Relaxed structures from a DFT study of the Si vacancy at the Frank partial of interstitial type in Si (Fd-3m)

They can include metastable forms and reference structures, such as a clean host or a free molecule. Learned potentials proposed many of the starting structures, and made any amorphous part.

The defect in the dipole's cell (Si623, charge -1, net moment 1 μB), relaxed in r2SCAN:
623
Lattice="20.0514 -20.3168 -0.0005 20.2121 20.3168 -0.0013 0 0 15.3992" pbc="T T T"
Si 25.353 -12.402 0.016
Si 18.652 -9.762 0.019
Si 14.122 -9.16 0.008
Si 20.901 -9.012 0.036
Si 14.144 -6.768 0.044
Si 25.569 6.8 0.039
Si 18.799 9.019 0.036
Si 25.582 9.192 0.003
Si 21.047 9.773 0.016
Si 14.328 12.396 0.024
Si 25.373 -10.061 0.05
Si 27.656 -9.537 0.089
Si 27.663 -7.161 0.102
Si 20.935 -6.66 0.07
Si 29.935 -6.619 0.083
Si 23.215 -5.973 0.088
Si 16.381 -5.897 0.065
Si 23.278 -3.595 0.122
Si 16.4 -3.517 0.113
Si 11.807 -2.811 0.12
Si 18.683 -2.738 0.12
Si 21.057 2.75 0.118
Si 27.86 2.896 0.055
Si 23.335 3.533 0.108
Si 16.462 3.599 0.132
Si 23.339 5.915 0.059
Si 16.501 5.976 0.093
Si 9.778 6.552 0.125
Si 18.78 6.667 0.072
Si 12.045 7.13 0.11
Si 12.04 9.51 0.091
Si 14.321 10.051 0.054
Si 29.922 -4.255 0.181
Si 25.569 -2.897 0.158
Si 25.472 -0.468 0.193
Si 18.74 -0.365 0.185
Si 21.023 0.376 0.182
Si 27.63 0.447 0.215
Si 14.174 2.889 0.161
Si 9.758 4.157 0.172
Si 14.186 0.469 0.274
Si 11.921 -0.297 0.426
Si 8.289 -1.336 1.474
Si 6 -1.134 1.602
Si 31.156 1.283 1.593
Si 5.942 1.126 1.659
Si 33.487 1.139 1.699
Si 3.83 1.953 1.748
Si 22.061 18.351 1.742
Si 19.717 -19.149 1.765
Si 6.382 -4.759 1.844
Si 8.503 -3.629 1.842
Si 35.712 -1.929 1.802
Si 33.564 -1.12 1.774
Si 37.779 1.975 1.754
Si 22.118 16.01 1.841
Si 19.911 19.157 1.768
Si 24.111 -16.065 1.874
Si 17.548 -15.999 1.852
Si 19.743 -15.206 1.865
Si 26.44 -13.258 1.941
Si 13.068 -13.213 1.878
Si 19.75 -12.875 1.903
Si 15.255 -12.235 1.896
Si 21.985 -12.147 1.92
Si 15.276 -9.875 1.93
Si 10.814 -9.563 1.896
Si 17.507 -9.018 1.947
Si 10.861 -7.186 1.89
Si 33.307 -4.731 1.903
Si 35.597 -4.243 1.879
Si 31.144 3.625 1.851
Si 6.357 4.735 1.899
Si 33.275 4.772 1.853
Si 28.847 7.23 1.892
Si 22.198 9.034 1.943
Si 28.89 9.607 1.893
Si 24.424 9.899 1.924
Si 17.699 12.154 1.921
Si 24.429 12.255 1.889
Si 19.933 12.885 1.899
Si 26.613 13.233 1.869
Si 13.238 13.256 1.947
Si 19.924 15.217 1.861
Si 28.741 -10.452 2.02
Si 22.017 -9.812 1.957
Si 24.291 -9.184 1.976
Si 30.992 -7.516 2.025
Si 24.335 -6.821 2.002
Si 17.533 -6.654 1.985
Si 26.612 -6.187 2.018
Si 12.986 -6.027 1.972
Si 19.799 -5.879 2
Si 26.778 -3.788 2.031
Si 12.978 -3.592 2.034
Si 19.844 -3.514 2.038
Si 29.046 -3.039 2.025
Si 15.242 -2.736 2.045
Si 24.51 2.748 2.035
Si 19.9 3.527 2.038
Si 26.766 3.62 2.034
Si 19.925 5.892 1.999
Si 26.732 6.058 1.968
Si 13.111 6.198 2.04
Si 22.187 6.671 1.98
Si 15.391 6.822 2.015
Si 8.694 7.487 2.034
Si 15.409 9.186 1.981
Si 17.684 9.817 1.958
Si 10.957 10.427 2.021
Si 22.14 -2.786 2.05
Si 22.191 -0.409 2.114
Si 17.593 0.419 2.115
Si 17.61 2.796 2.058
Si 10.794 3.151 2.133
Si 13.075 3.792 2.076
Si 15.321 -0.342 2.171
Si 24.481 0.348 2.154
Si 10.877 0.714 2.427
Si 8.82 -0.067 3.337
Si 5.017 -1.922 3.549
Si 30.518 0.135 3.536
Si 7.144 1.595 3.579
Si 34.601 1.935 3.578
Si 20.736 -18.345 3.692
Si 32.281 -1.568 3.673
Si 2.859 -1.158 3.656
Si 36.797 -1.144 3.685
Si 2.824 1.155 3.671
Si 36.762 1.17 3.662
Si 18.889 18.355 3.692
Si 20.821 -16.003 3.784
Si 23.039 -15.267 3.801
Si 16.45 -15.229 3.779
Si 23.075 -12.954 3.841
Si 16.428 -12.906 3.816
Si 18.642 -12.097 3.83
Si 11.963 -10.216 3.823
Si 9.711 -6.532 3.806
Si 5.175 -4.21 3.759
Si 9.729 -4.143 3.79
Si 32.209 -3.889 3.831
Si 7.442 3.878 3.82
Si 29.997 4.224 3.815
Si 34.491 4.23 3.768
Si 30 6.599 3.814
Si 32.132 7.741 3.808
Si 27.744 10.262 3.82
Si 21.047 12.114 3.827
Si 27.786 12.625 3.798
Si 23.259 12.927 3.81
Si 16.606 12.958 3.842
Si 23.218 15.248 3.77
Si 16.626 15.274 3.801
Si 18.842 16.012 3.781
Si 25.355 -12.399 3.866
Si 25.375 -10.057 3.899
Si 18.659 -9.754 3.868
Si 27.657 -9.528 3.939
Si 14.125 -9.156 3.858
Si 20.91 -9.003 3.884
Si 27.659 -7.149 3.942
Si 14.146 -6.765 3.893
Si 20.952 -6.649 3.918
Si 23.237 -5.959 3.928
Si 16.383 -5.895 3.914
Si 29.899 -4.19 3.924
Si 25.641 -2.898 3.943
Si 23.345 3.53 3.949
Si 23.342 5.913 3.906
Si 16.501 5.976 3.942
Si 18.78 6.668 3.92
Si 25.572 6.8 3.887
Si 18.799 9.02 3.885
Si 25.584 9.192 3.851
Si 12.038 9.511 3.943
Si 21.047 9.773 3.864
Si 14.32 10.052 3.904
Si 14.328 12.397 3.869
Si 29.92 -6.574 3.97
Si 23.323 -3.577 3.955
Si 16.403 -3.515 3.961
Si 11.806 -2.811 3.969
Si 18.687 -2.737 3.965
Si 25.836 -0.478 3.993
Si 18.747 -0.366 4.029
Si 21.034 0.375 4.019
Si 21.064 2.749 3.962
Si 14.173 2.889 4.01
Si 27.97 2.889 3.988
Si 16.462 3.6 3.98
Si 9.757 4.158 4.023
Si 9.777 6.553 3.975
Si 12.043 7.132 3.962
Si 14.185 0.469 4.123
Si 11.92 -0.297 4.276
Si 28.218 0.403 4.261
Si 8.286 -1.335 5.325
Si 31.408 1.402 5.39
Si 5.997 -1.134 5.452
Si 33.649 -1.12 5.517
Si 5.939 1.127 5.508
Si 33.678 1.144 5.505
Si 19.716 -19.146 5.612
Si 35.774 -1.944 5.596
Si 3.826 1.954 5.597
Si 37.778 1.978 5.598
Si 22.06 18.354 5.589
Si 19.908 19.159 5.611
Si 24.111 -16.064 5.723
Si 17.548 -15.996 5.698
Si 19.745 -15.205 5.712
Si 13.089 -13.19 5.731
Si 15.271 -12.22 5.747
Si 10.814 -9.562 5.748
Si 10.861 -7.185 5.741
Si 6.382 -4.759 5.693
Si 33.314 -4.734 5.75
Si 35.607 -4.25 5.725
Si 8.502 -3.629 5.692
Si 31.204 3.692 5.725
Si 6.357 4.735 5.749
Si 33.316 4.805 5.712
Si 28.846 7.236 5.749
Si 28.89 9.611 5.748
Si 24.429 12.255 5.738
Si 19.933 12.886 5.747
Si 26.613 13.233 5.718
Si 19.924 15.217 5.708
Si 22.118 16.013 5.688
Si 26.44 -13.257 5.791
Si 19.752 -12.873 5.751
Si 21.988 -12.145 5.769
Si 15.284 -9.864 5.78
Si 22.018 -9.808 5.806
Si 24.294 -9.181 5.825
Si 17.514 -9.01 5.796
Si 17.54 -6.648 5.833
Si 12.986 -6.027 5.821
Si 19.806 -5.873 5.845
Si 19.926 5.891 5.846
Si 26.728 6.072 5.822
Si 22.188 6.67 5.827
Si 22.198 9.033 5.791
Si 15.409 9.186 5.83
Si 17.683 9.818 5.806
Si 24.424 9.898 5.773
Si 17.699 12.155 5.768
Si 13.244 13.254 5.795
Si 28.742 -10.448 5.869
Si 30.997 -7.514 5.873
Si 24.328 -6.815 5.855
Si 26.609 -6.201 5.874
Si 26.664 -3.79 5.902
Si 12.978 -3.592 5.883
Si 19.857 -3.508 5.879
Si 28.941 -3.155 5.937
Si 22.16 -2.782 5.879
Si 15.243 -2.737 5.892
Si 22.254 -0.406 5.907
Si 24.582 0.343 5.907
Si 24.519 2.747 5.87
Si 17.613 2.795 5.904
Si 19.903 3.527 5.881
Si 26.755 3.642 5.882
Si 13.074 3.792 5.925
Si 13.111 6.198 5.889
Si 15.391 6.822 5.863
Si 8.694 7.49 5.885
Si 10.959 10.428 5.875
Si 15.323 -0.343 6.018
Si 17.596 0.419 5.957
Si 10.793 3.15 5.982
Si 28.863 -0.703 6.337
Si 10.873 0.713 6.277
Si 8.814 -0.067 7.188
Si 30.889 0.105 7.251
Si 5.015 -1.921 7.399
Si 7.136 1.595 7.431
Si 34.646 1.941 7.447
Si 20.733 -18.345 7.543
Si 32.539 -1.577 7.489
Si 2.856 -1.157 7.505
Si 36.794 -1.146 7.522
Si 2.821 1.155 7.522
Si 36.794 1.168 7.526
Si 18.888 18.356 7.537
Si 20.821 -16.002 7.633
Si 16.465 -15.226 7.633
Si 5.174 -4.209 7.608
Si 9.728 -4.142 7.64
Si 34.511 4.234 7.626
Si 27.784 12.628 7.649
Si 23.217 15.25 7.618
Si 18.847 16.012 7.63
Si 23.04 -15.266 7.651
Si 23.077 -12.952 7.691
Si 16.433 -12.903 7.668
Si 25.357 -12.395 7.716
Si 18.646 -12.097 7.681
Si 11.961 -10.221 7.674
Si 25.377 -10.052 7.749
Si 18.657 -9.756 7.718
Si 14.124 -9.158 7.707
Si 20.906 -9.007 7.734
Si 14.146 -6.766 7.742
Si 9.711 -6.531 7.656
Si 32.247 -3.87 7.678
Si 7.44 3.878 7.67
Si 29.97 4.192 7.661
Si 29.989 6.579 7.667
Si 25.568 6.805 7.739
Si 32.127 7.732 7.658
Si 18.799 9.019 7.732
Si 25.581 9.196 7.703
Si 21.046 9.774 7.711
Si 27.741 10.266 7.672
Si 21.047 12.115 7.675
Si 14.331 12.394 7.718
Si 23.257 12.93 7.656
Si 16.609 12.957 7.692
Si 16.633 15.272 7.652
Si 27.662 -9.525 7.79
Si 27.663 -7.142 7.8
Si 20.939 -6.656 7.769
Si 29.926 -6.564 7.811
Si 23.219 -5.969 7.783
Si 16.384 -5.895 7.761
Si 29.938 -4.164 7.848
Si 23.274 -3.591 7.817
Si 16.406 -3.515 7.807
Si 25.561 -2.886 7.835
Si 11.806 -2.812 7.818
Si 18.691 -2.737 7.807
Si 21.063 0.374 7.834
Si 21.064 2.748 7.805
Si 27.909 2.841 7.821
Si 23.343 3.524 7.789
Si 16.461 3.599 7.825
Si 23.341 5.91 7.752
Si 16.501 5.975 7.789
Si 9.777 6.553 7.825
Si 18.779 6.667 7.767
Si 12.044 7.13 7.812
Si 12.04 9.509 7.794
Si 14.322 10.05 7.754
Si 25.561 -0.46 7.944
Si 18.765 -0.366 7.857
Si 14.173 2.886 7.857
Si 9.756 4.157 7.872
Si 14.183 0.467 7.968
Si 11.919 -0.298 8.123
Si 27.805 0.316 8.151
Si 8.28 -1.335 9.176
Si 31.388 1.361 9.235
Si 5.99 -1.134 9.305
Si 33.731 -1.109 9.417
Si 5.931 1.127 9.362
Si 33.672 1.153 9.355
Si 22.057 18.353 9.44
Si 19.726 -19.148 9.471
Si 6.38 -4.756 9.544
Si 8.502 -3.628 9.542
Si 35.835 -1.947 9.47
Si 3.817 1.952 9.452
Si 37.792 1.977 9.464
Si 22.12 16.012 9.539
Si 19.905 19.157 9.462
Si 24.109 -16.065 9.574
Si 17.555 -15.997 9.553
Si 19.749 -15.206 9.565
Si 26.44 -13.256 9.641
Si 13.084 -13.201 9.58
Si 19.753 -12.874 9.603
Si 15.267 -12.227 9.597
Si 21.988 -12.146 9.62
Si 15.28 -9.87 9.63
Si 10.813 -9.564 9.597
Si 17.509 -9.016 9.647
Si 10.861 -7.186 9.59
Si 33.324 -4.735 9.603
Si 35.618 -4.249 9.578
Si 31.19 3.663 9.559
Si 6.355 4.735 9.598
Si 33.308 4.79 9.559
Si 28.84 7.231 9.598
Si 22.195 9.035 9.638
Si 28.888 9.608 9.596
Si 24.417 9.908 9.619
Si 17.702 12.152 9.618
Si 24.425 12.263 9.586
Si 19.935 12.885 9.597
Si 26.61 13.237 9.569
Si 13.251 13.254 9.644
Si 19.927 15.217 9.559
Si 28.742 -10.448 9.72
Si 22.015 -9.81 9.657
Si 24.291 -9.185 9.677
Si 31.001 -7.502 9.724
Si 24.318 -6.821 9.707
Si 17.531 -6.654 9.684
Si 26.599 -6.206 9.729
Si 12.987 -6.028 9.67
Si 19.794 -5.881 9.697
Si 12.979 -3.592 9.732
Si 19.832 -3.517 9.734
Si 22.121 -2.788 9.744
Si 15.245 -2.737 9.74
Si 24.481 2.751 9.732
Si 19.897 3.526 9.725
Si 26.736 3.621 9.73
Si 19.922 5.891 9.693
Si 26.721 6.062 9.668
Si 13.114 6.191 9.736
Si 22.182 6.67 9.671
Si 15.393 6.818 9.712
Si 8.694 7.489 9.734
Si 15.412 9.182 9.678
Si 17.686 9.816 9.656
Si 10.958 10.434 9.719
Si 26.636 -3.796 9.76
Si 28.914 -3.158 9.818
Si 22.146 -0.41 9.796
Si 17.598 0.418 9.791
Si 24.409 0.352 9.834
Si 17.609 2.794 9.75
Si 10.794 3.148 9.831
Si 13.077 3.787 9.774
Si 15.325 -0.343 9.858
Si 28.823 -0.715 10.13
Si 10.878 0.712 10.126
Si 8.819 -0.067 11.035
Si 30.848 0.08 11.088
Si 5.004 -1.92 11.253
Si 32.52 -1.587 11.329
Si 7.141 1.595 11.277
Si 34.626 1.938 11.31
Si 20.722 -18.348 11.41
Si 2.843 -1.159 11.363
Si 36.819 -1.144 11.4
Si 2.813 1.154 11.381
Si 36.781 1.169 11.381
Si 18.906 18.355 11.403
Si 20.82 -16.005 11.487
Si 23.039 -15.268 11.503
Si 16.46 -15.23 11.483
Si 23.075 -12.954 11.543
Si 16.43 -12.907 11.518
Si 18.642 -12.1 11.532
Si 11.96 -10.226 11.523
Si 9.711 -6.53 11.505
Si 5.173 -4.208 11.46
Si 9.73 -4.142 11.489
Si 32.244 -3.881 11.526
Si 7.441 3.878 11.519
Si 29.964 4.177 11.5
Si 34.504 4.232 11.478
Si 29.99 6.568 11.51
Si 32.125 7.727 11.506
Si 25.575 9.205 11.544
Si 27.74 10.267 11.518
Si 21.046 12.114 11.527
Si 27.784 12.629 11.497
Si 23.257 12.929 11.511
Si 16.613 12.955 11.542
Si 23.216 15.25 11.472
Si 16.637 15.27 11.504
Si 18.851 16.012 11.481
Si 25.355 -12.398 11.567
Si 25.375 -10.055 11.6
Si 18.653 -9.759 11.569
Si 27.66 -9.529 11.641
Si 14.122 -9.161 11.557
Si 20.902 -9.012 11.585
Si 14.142 -6.77 11.593
Si 20.932 -6.66 11.62
Si 23.211 -5.975 11.636
Si 16.379 -5.899 11.613
Si 23.313 3.539 11.643
Si 23.328 5.92 11.602
Si 16.502 5.974 11.641
Si 18.781 6.666 11.619
Si 25.553 6.818 11.574
Si 18.8 9.019 11.584
Si 12.044 9.501 11.633
Si 21.047 9.772 11.564
Si 14.324 10.047 11.601
Si 14.337 12.391 11.567
Si 27.658 -7.146 11.653
Si 29.923 -6.571 11.665
Si 29.932 -4.17 11.716
Si 23.256 -3.598 11.669
Si 16.396 -3.519 11.66
Si 25.541 -2.893 11.694
Si 11.809 -2.812 11.668
Si 18.676 -2.74 11.665
Si 18.715 -0.368 11.719
Si 20.983 0.378 11.704
Si 21.04 2.751 11.658
Si 27.896 2.832 11.665
Si 14.176 2.887 11.708
Si 16.464 3.597 11.678
Si 9.757 4.155 11.721
Si 9.778 6.551 11.673
Si 12.046 7.124 11.655
Si 25.524 -0.468 11.792
Si 14.193 0.467 11.818
Si 11.926 -0.298 11.972
Si 27.78 0.296 11.971
Si 8.285 -1.336 13.022
Si 31.336 1.338 13.097
Si 5.996 -1.134 13.151
Si 5.942 1.127 13.209
Si 33.627 1.143 13.209
Si 19.696 -19.148 13.335
Si 35.805 -1.946 13.323
Si 33.691 -1.119 13.277
Si 3.829 1.952 13.299
Si 37.751 1.971 13.336
Si 22.048 18.354 13.304
Si 19.893 19.157 13.338
Si 24.111 -16.066 13.424
Si 17.544 -16.001 13.406
Si 19.742 -15.21 13.416
Si 13.079 -13.206 13.428
Si 15.262 -12.231 13.446
Si 10.812 -9.564 13.445
Si 10.86 -7.186 13.44
Si 6.381 -4.758 13.393
Si 35.615 -4.251 13.425
Si 8.503 -3.629 13.391
Si 31.183 3.649 13.4
Si 6.357 4.734 13.448
Si 33.3 4.784 13.408
Si 28.839 7.231 13.438
Si 28.888 9.608 13.441
Si 24.428 12.256 13.438
Si 26.611 13.235 13.418
Si 19.924 15.218 13.413
Si 22.117 16.012 13.393
Si 26.44 -13.259 13.49
Si 19.748 -12.878 13.454
Si 21.983 -12.15 13.47
Si 15.277 -9.873 13.479
Si 22.011 -9.815 13.507
Si 24.287 -9.19 13.527
Si 17.506 -9.018 13.497
Si 17.528 -6.657 13.534
Si 12.986 -6.028 13.521
Si 19.791 -5.884 13.549
Si 33.325 -4.744 13.453
Si 26.702 3.667 13.54
Si 19.923 5.892 13.549
Si 26.708 6.089 13.496
Si 22.184 6.672 13.53
Si 22.196 9.035 13.493
Si 15.411 9.184 13.531
Si 17.685 9.817 13.508
Si 24.422 9.899 13.474
Si 17.699 12.154 13.473
Si 19.933 12.885 13.45
Si 13.251 13.246 13.489
Si 28.743 -10.454 13.568
Si 31.008 -7.539 13.559
Si 24.314 -6.827 13.558
Si 26.594 -6.216 13.583
Si 26.628 -3.808 13.61
Si 12.978 -3.593 13.584
Si 19.83 -3.52 13.587
Si 22.119 -2.791 13.601
Si 15.242 -2.737 13.595
Si 22.11 -0.413 13.633
Si 17.608 2.795 13.608
Si 24.463 2.757 13.571
Si 19.897 3.527 13.588
Si 13.077 3.79 13.624
Si 13.113 6.197 13.588
Si 15.393 6.82 13.563
Si 8.694 7.485 13.583
Si 10.963 10.411 13.556
Si 28.907 -3.196 13.693
Si 15.32 -0.343 13.721
Si 17.591 0.419 13.664
Si 24.357 0.356 13.66
Si 10.795 3.149 13.681
Si 28.781 -0.744 13.974
Si 10.88 0.712 13.975
Si 8.821 -0.069 14.884
Si 30.779 0.048 14.955
Si 5.019 -1.922 15.1
Si 7.145 1.595 15.128
Si 20.738 -18.346 15.247
Si 32.465 -1.605 15.185
Si 2.862 -1.158 15.209
Si 2.826 1.154 15.223
Si 34.535 1.916 15.197
Si 20.82 -16.005 15.336
Si 16.447 -15.237 15.334
Si 5.175 -4.21 15.31
Si 9.729 -4.143 15.339
Si 36.756 -1.148 15.274
Si 36.713 1.166 15.251
Si 29.958 4.186 15.334
Si 34.488 4.219 15.331
Si 27.785 12.626 15.347
Si 23.218 15.248 15.321
Si 18.842 16.013 15.334
Si 18.859 18.359 15.268
Si 23.038 -15.268 15.352
Si 23.073 -12.956 15.392
Si 16.422 -12.913 15.369
Si 18.637 -12.104 15.382
Si 11.96 -10.223 15.372
Si 9.711 -6.532 15.355
Si 32.217 -3.907 15.362
Si 7.443 3.878 15.369
Si 29.989 6.574 15.354
Si 32.122 7.731 15.353
Si 27.742 10.263 15.368
Si 21.047 12.114 15.378
Si 23.259 12.927 15.36
Si 16.605 12.96 15.396
Si 16.628 15.276 15.359
